Relaxed surfaces of Pd2Bi3 (P63/mmc)

Miller indices refer to the conventional cell with roughly a = 4.5 Å, c = 13.4 Å. A slab's termination, or an adsorbate's site, needn't be the most stable one. Unless it was free, the lattice is the bulk crystal's, which may come from another functional.

A (0001) slab (6 Bi and 4 Pd atoms), relaxed in r2SCAN:
10
Lattice="4.6184 0 0 -2.3092 3.9996 0 0 0 25.8452" pbc="T T F"
Bi 0 2.666 7.24
Pd 2.309 1.333 8.263
Bi 0 0 9.388
Pd 2.309 1.333 11.102
Bi 0 2.666 11.908
Bi 2.309 1.333 13.937
Pd 0 2.666 14.743
Bi 0 0 16.457
Pd 0 2.666 17.582
Bi 2.309 1.333 18.605

A (10-10) slab (18 Bi and 12 Pd atoms), relaxed in r2SCAN:
30
Lattice="4.6184 0 0 0 13.4318 0 0 0 26.4589" pbc="T T F"
Bi 0 3.358 7.552
Bi 2.309 7.693 8.503
Bi 2.309 12.455 8.503
Pd 2.309 1.955 8.632
Pd 2.309 4.761 8.632
Bi 0 0.999 9.835
Bi 0 5.717 9.835
Pd 0 8.62 9.864
Pd 0 11.527 9.864
Bi 2.309 10.074 10.892
Bi 2.309 3.358 11.406
Pd 0 1.953 12.542
Pd 0 4.763 12.542
Bi 0 7.748 12.614
Bi 0 12.4 12.614
Bi 2.309 1.032 13.845
Bi 2.309 5.684 13.845
Pd 2.309 8.668 13.917
Pd 2.309 11.479 13.917
Bi 0 10.074 15.053
Bi 0 3.358 15.567
Pd 2.309 1.904 16.595
Pd 2.309 4.812 16.595
Bi 2.309 7.715 16.624
Bi 2.309 12.433 16.624
Pd 0 8.671 17.827
Pd 0 11.477 17.827
Bi 0 0.977 17.955
Bi 0 5.739 17.955
Bi 2.309 10.074 18.907

A (20-21) slab (36 Bi and 24 Pd atoms), relaxed in r2SCAN:
60
Lattice="4.6184 0 0 2.3092 27.1598 0 0 0 29.2951" pbc="T T F"
Bi 4.618 3.321 7.733
Pd 2.309 1.953 8.704
Pd 2.309 4.7 8.987
Bi 2.309 7.52 9.208
Bi 4.618 0.538 9.271
Bi 4.618 16.534 9.446
Bi 2.309 12.106 9.806
Bi 4.618 5.326 10.339
Pd 2.309 14.993 10.324
Pd 4.618 8.157 10.719
Pd 2.309 17.776 10.74
Pd 4.618 11.027 11.042
Bi 2.309 20.7 11.114
Bi 2.309 2.653 11.386
Bi 4.618 13.889 11.399
Bi 2.309 25.289 11.785
Bi 2.309 9.469 11.92
Pd 4.618 1.026 12.075
Bi 4.618 18.544 12.061
Pd 4.618 21.41 12.608
Pd 4.618 3.808 12.816
Pd 4.618 24.26 13.117
Bi 4.618 6.921 13.312
Bi 2.309 15.946 13.257
Bi 4.618 27.111 13.361
Bi 4.618 11.486 13.895
Bi 2.309 22.646 13.909
Bi 2.309 4.697 14.151
Pd 4.618 14.421 14.226
Pd 4.618 17.191 14.567
Pd 2.309 7.613 14.728
Pd 2.309 10.383 15.069
Bi 4.618 20.107 15.144
Bi 4.618 2.158 15.386
Bi 2.309 13.317 15.4
Bi 4.618 24.853 15.935
Bi 4.618 8.858 16.038
Bi 2.309 17.883 15.983
Pd 2.309 0.543 16.178
Pd 2.309 20.996 16.479
Pd 2.309 3.394 16.687
Bi 2.309 6.26 17.234
Pd 2.309 23.778 17.22
Bi 4.618 15.335 17.375
Bi 2.309 26.674 17.51
Bi 2.309 10.915 17.896
Bi 4.618 22.151 17.909
Bi 4.618 4.104 18.181
Pd 2.309 13.776 18.253
Pd 4.618 7.028 18.555
Pd 2.309 16.647 18.576
Pd 4.618 9.81 18.972
Bi 2.309 19.478 18.956
Bi 4.618 12.697 19.489
Bi 2.309 8.27 19.849
Bi 2.309 24.266 20.024
Bi 4.618 17.284 20.087
Pd 4.618 20.103 20.308
Pd 4.618 22.851 20.591
Bi 2.309 21.482 21.563

A (10-11) slab (18 Bi and 12 Pd atoms), relaxed in r2SCAN:
30
Lattice="4.6184 0 0 2.3092 14.0147 0 0 0 27.8766" pbc="T T F"
Bi 4.614 3.175 7.635
Pd 2.305 1.693 8.363
Bi 4.615 0.213 8.768
Pd 2.309 4.356 9.117
Bi 2.309 7.095 9.844
Bi 4.618 4.76 10.552
Bi 2.309 11.4 10.984
Bi 2.309 1.902 11.121
Pd 4.619 7.477 11.438
Pd 4.618 0.208 11.62
Pd 4.618 10.241 12.204
Pd 4.619 2.852 12.702
Bi 4.618 13.006 12.778
Bi 2.311 8.562 12.865
Bi 4.618 5.872 13.767
Bi 2.31 3.577 14.109
Bi 4.617 0.887 15.012
Bi 4.619 10.457 15.099
Pd 2.308 6.597 15.174
Pd 4.618 13.222 15.673
Pd 2.309 9.241 16.256
Pd 2.309 1.971 16.438
Bi 4.618 7.547 16.755
Bi 2.31 12.064 16.893
Bi 2.309 4.689 17.325
Bi 4.619 2.354 18.033
Pd 4.619 5.093 18.76
Bi 2.313 9.236 19.108
Pd 4.623 7.756 19.514
Bi 2.313 6.274 20.242
